Relaxed point defects in ZnNi9O10 (P-1)

Each is one defect in a periodic cell, named by the atoms that it adds and removes. Nearby atoms may have rearranged, and its site needn't be the most stable one. Unless it was free, the lattice is the bulk crystal's, which may come from another functional.

One O vacancy (Ni54O59Zn6, net moment 12 μB), relaxed in r2SCAN+U:
119
Lattice="7.7017 3.8688 6.329 7.7091 -3.8715 -6.3189 9.4145 15.2111 6.3427" pbc="T T T"
Zn 7.706 -3.865 -6.308
Ni 7.751 -2.26 -3.738
Ni 9.373 1.224 -2.564
Ni 5.143 -1.55 -2.529
Ni 10.192 -1.527 -2.541
O 6.027 0.248 -1.92
O 11.113 0.248 -1.915
O 10.268 3.081 -1.887
Ni 2.57 -0.775 -1.263
Ni 7.751 -0.792 -1.337
Ni 12.831 -0.78 -1.263
Ni 6.845 2.058 -1.263
Ni 11.972 2.056 -1.264
Ni 11.131 4.885 -1.252
O 8.549 1.022 -0.654
O 3.419 1.035 -0.634
O 13.68 1.036 -0.629
O 7.702 3.848 -0.63
O 12.842 3.849 -0.625
O 11.973 6.703 -0.621
Zn 10.276 0.001 0.006
Ni 4.271 2.837 0.011
Ni 9.42 2.825 0
Ni 14.556 2.832 0.015
Zn 8.562 5.664 0.014
Zn 13.697 5.666 0.022
O 5.99 1.815 0.644
O 11.14 1.814 0.65
O 16.272 1.828 0.674
O 10.29 4.626 0.651
O 15.43 4.631 0.662
O 14.557 7.488 0.655
Ni 2.568 0.777 1.268
Ni 7.702 0.769 1.259
Ni 12.854 0.778 1.279
Ni 6.853 3.604 1.277
Ni 12.003 3.606 1.286
Ni 11.134 6.44 1.284
Ni 16.266 6.456 1.276
Ni 15.416 9.283 1.289
Ni 17.087 3.617 1.359
O 3.403 2.583 1.911
O 8.564 2.571 1.897
O 13.726 2.58 1.918
O 7.699 5.41 1.924
O 12.847 5.405 1.928
O 17.962 5.409 1.931
O 11.987 8.246 1.909
O 17.125 8.248 1.914
O 16.266 11.092 1.936
Ni 10.274 1.547 2.538
Ni 5.123 1.552 2.54
Ni 4.28 4.381 2.534
Ni 9.423 4.379 2.54
Ni 8.562 7.217 2.547
Ni 13.697 7.213 2.546
Ni 12.846 10.051 2.544
Ni 17.98 10.056 2.549
Ni 14.639 4.356 2.556
Ni 18.83 7.216 2.555
O 5.988 3.349 3.172
O 11.134 3.346 3.177
O 5.132 6.189 3.164
O 10.274 6.187 3.172
O 15.412 6.183 3.166
O 9.417 9.019 3.181
O 14.556 9.015 3.184
O 19.689 9.019 3.189
O 13.7 11.861 3.176
O 18.829 11.866 3.185
Ni 7.701 2.32 3.795
Ni 6.842 5.157 3.805
Ni 11.992 5.152 3.804
Ni 5.991 7.991 3.803
Ni 11.128 7.988 3.808
Ni 16.269 7.982 3.808
Ni 10.267 10.829 3.809
Ni 15.409 10.827 3.811
Ni 20.542 10.831 3.821
O 8.565 4.129 4.426
O 7.701 6.962 4.442
O 12.838 6.96 4.442
O 6.854 9.796 4.427
O 11.99 9.796 4.425
O 17.127 9.791 4.431
O 11.125 12.634 4.445
O 16.272 12.633 4.448
O 21.388 12.637 4.45
Ni 9.412 5.936 5.075
Ni 8.562 8.762 5.074
Ni 13.697 8.762 5.072
Ni 7.693 11.607 5.064
Ni 12.835 11.601 5.072
Ni 17.972 11.588 5.083
O 10.264 7.723 5.707
O 9.4 10.581 5.697
O 14.541 10.578 5.702
O 8.553 13.398 5.7
O 13.695 13.394 5.704
O 18.824 13.39 5.699
Zn 11.122 9.533 6.335
Ni 10.27 12.378 6.338
Ni 15.412 12.377 6.344
Ni 20.544 12.375 6.34
Zn 14.564 15.206 6.343
O 12.85 8.501 6.976
O 11.982 11.352 6.98
O 17.124 11.351 6.984
O 11.141 14.176 6.982
O 16.281 14.173 6.972
O 21.412 14.173 6.985
Ni 13.694 10.315 7.605
Ni 12.843 13.147 7.613
Ni 17.977 13.147 7.611
O 14.554 12.116 8.237
O 13.686 14.953 8.257
O 18.825 14.951 8.255
Ni 15.411 13.923 8.869
O 16.259 15.732 9.497

One Ni vacancy (Ni53O60Zn6, net moment 12 μB), relaxed in r2SCAN+U:
119
Lattice="7.7017 3.8688 6.329 7.7091 -3.8715 -6.3189 9.4145 15.2111 6.3427" pbc="T T T"
O 8.615 -0.405 -3.114
Ni 10.214 -1.571 -2.56
Ni 9.426 1.304 -2.514
O 6.006 0.256 -1.909
O 11.145 0.26 -1.885
O 10.275 3.092 -1.882
Ni 12.847 -0.776 -1.254
Ni 6.85 2.055 -1.263
Ni 11.994 2.065 -1.258
Ni 11.139 4.903 -1.267
O 3.422 1.035 -0.632
O 8.566 1.043 -0.621
O 13.688 1.042 -0.621
O 7.719 3.858 -0.622
O 12.84 3.856 -0.631
O 11.98 6.703 -0.621
Ni 4.276 2.83 0.009
Ni 9.414 2.832 0.009
Ni 14.573 2.818 0.04
Zn 13.705 5.662 0.011
Zn 17.124 11.401 0.128
O 5.998 1.816 0.642
O 11.161 1.874 0.672
O 10.365 4.583 0.676
O 15.418 4.633 0.652
O 14.551 7.487 0.663
Ni 2.521 0.792 1.29
Ni 7.705 0.772 1.269
Ni 6.854 3.604 1.28
Ni 11.973 3.614 1.274
Ni 17.099 3.569 1.31
Ni 16.269 6.437 1.287
Ni 11.134 6.453 1.274
Ni 15.401 9.256 1.281
O 13.527 2.679 1.84
O 3.423 2.578 1.901
O 8.568 2.576 1.904
O 7.714 5.408 1.91
O 12.806 5.351 1.907
O 17.974 5.413 1.925
O 11.99 8.242 1.909
O 17.116 8.245 1.915
O 16.194 10.952 1.896
Ni 5.129 1.549 2.537
Ni 14.585 4.334 2.548
Ni 4.278 4.377 2.539
Ni 9.418 4.374 2.55
Ni 8.561 7.219 2.543
Ni 18.834 7.221 2.548
Ni 12.851 10.055 2.548
Ni 13.696 7.218 2.553
Ni 17.966 10.101 2.552
O 11.128 3.346 3.178
O 5.992 3.352 3.172
O 5.138 6.184 3.164
O 10.273 6.185 3.179
O 15.392 6.191 3.167
O 9.42 9.021 3.177
O 14.544 9.011 3.19
O 19.686 9.01 3.184
O 18.947 11.789 3.216
O 13.697 11.864 3.173
Ni 7.702 2.326 3.808
Ni 11.986 5.143 3.811
Ni 6.849 5.153 3.812
Ni 5.992 7.987 3.797
Ni 11.131 7.992 3.804
Ni 16.262 7.997 3.803
Ni 10.268 10.83 3.81
Ni 20.559 10.819 3.82
Ni 15.433 10.87 3.795
Ni 14.597 13.642 3.798
O 8.566 4.128 4.418
O 7.697 6.969 4.432
O 12.842 6.953 4.438
O 6.85 9.806 4.421
O 11.987 9.798 4.427
O 17.128 9.789 4.447
O 11.124 12.632 4.446
O 21.404 12.638 4.456
O 16.208 12.613 4.555
Ni 9.42 5.933 5.045
Ni 17.949 11.63 5.017
Ni 17.118 14.393 5.022
Ni 8.561 8.758 5.071
Ni 13.695 8.764 5.073
Ni 7.701 11.611 5.064
Ni 12.837 11.606 5.071
Ni 11.978 14.439 5.088
O 10.271 7.731 5.692
O 9.394 10.578 5.698
O 14.525 10.566 5.701
O 8.552 13.395 5.698
O 13.678 13.399 5.706
O 18.826 13.387 5.704
Zn 11.122 9.537 6.341
Zn 16.246 9.56 6.327
Ni 10.262 12.386 6.343
Ni 20.536 12.374 6.333
Zn 14.552 15.201 6.345
Zn 19.683 15.197 6.334
Ni 15.397 12.373 6.356
O 8.618 5.716 6.837
O 12.851 8.496 6.976
O 17.135 11.328 6.985
O 11.98 11.354 6.975
O 11.134 14.175 6.983
O 16.283 14.179 6.988
O 21.4 14.181 6.985
Ni 13.691 10.312 7.604
Ni 17.977 13.144 7.604
Ni 12.835 13.153 7.613
Ni 22.304 15.989 7.642
O 14.548 12.114 8.241
O 18.837 14.955 8.248
O 13.692 14.952 8.255
Ni 15.414 13.924 8.868
Ni 19.693 16.762 8.89
O 16.264 15.732 9.5
